Relaxed structures from a DFT study of gaseous Mo(MeCp)(CO)2; name: dicarbonyl(methylcyclopentadienyl)molybdenum

They can include metastable forms and fragments. An ion may have rearranged or come apart. Learned potentials proposed many of the starting structures.

The neutral form of Mo(MeCp)(CO)2 (8 C, 7 H, 1 Mo and 2 O atoms, doublet), relaxed in ωB97X-D3(BJ):
18
pbc="F F F"
Mo -1.044 -0.891 0.11
C 0.594 0.178 -0.985
C 0.784 0.485 0.403
C 0.748 1.857 1.015
C 1.107 -0.73 1.07
C 1.132 -1.785 0.106
C 0.83 -1.228 -1.164
H 0.402 0.905 -1.773
H 0.451 1.814 2.073
H 0.038 2.508 0.486
H 1.746 2.323 0.958
H 1.315 -0.83 2.136
H 1.359 -2.832 0.309
H 0.8 -1.766 -2.111
C -2.244 -1.066 -1.434
O -2.884 -1.1 -2.395
C -2.251 0.603 0.511
O -2.884 1.554 0.687

The cation of Mo(MeCp)(CO)2 (8 C, 7 H, 1 Mo and 2 O atoms, charge +1, triplet), relaxed in ωB97X-D3(BJ):
18
pbc="F F F"
Mo -1.057 -0.922 0.125
C 0.496 0.199 -0.972
C 0.736 0.501 0.417
C 0.735 1.865 1.04
C 1.071 -0.723 1.054
C 1.097 -1.765 0.07
C 0.77 -1.202 -1.187
H 0.272 0.934 -1.746
H 0.447 1.829 2.1
H 0.067 2.555 0.508
H 1.755 2.278 0.981
H 1.289 -0.843 2.117
H 1.327 -2.815 0.259
H 0.748 -1.724 -2.143
C -2.163 -1.215 -1.586
O -2.663 -1.338 -2.595
C -2.203 0.707 0.65
O -2.724 1.679 0.91

The anion of Mo(MeCp)(CO)2 (8 C, 7 H, 1 Mo and 2 O atoms, charge -1, singlet), relaxed in ωB97X-D3(BJ):
18
pbc="F F F"
Mo -1.151 -0.813 0.161
C 0.546 -0.087 -1.172
C 0.772 0.416 0.151
C 0.838 1.863 0.551
C 1.115 -0.709 0.985
C 1.066 -1.881 0.176
C 0.749 -1.513 -1.159
H 0.337 0.522 -2.052
H 0.484 2.002 1.584
H 0.19 2.47 -0.099
H 1.87 2.255 0.481
H 1.375 -0.663 2.043
H 1.24 -2.901 0.528
H 0.667 -2.185 -2.013
C -2.453 -0.477 -1.193
O -3.159 -0.179 -2.095
C -2.027 0.487 1.246
O -2.46 1.391 1.877
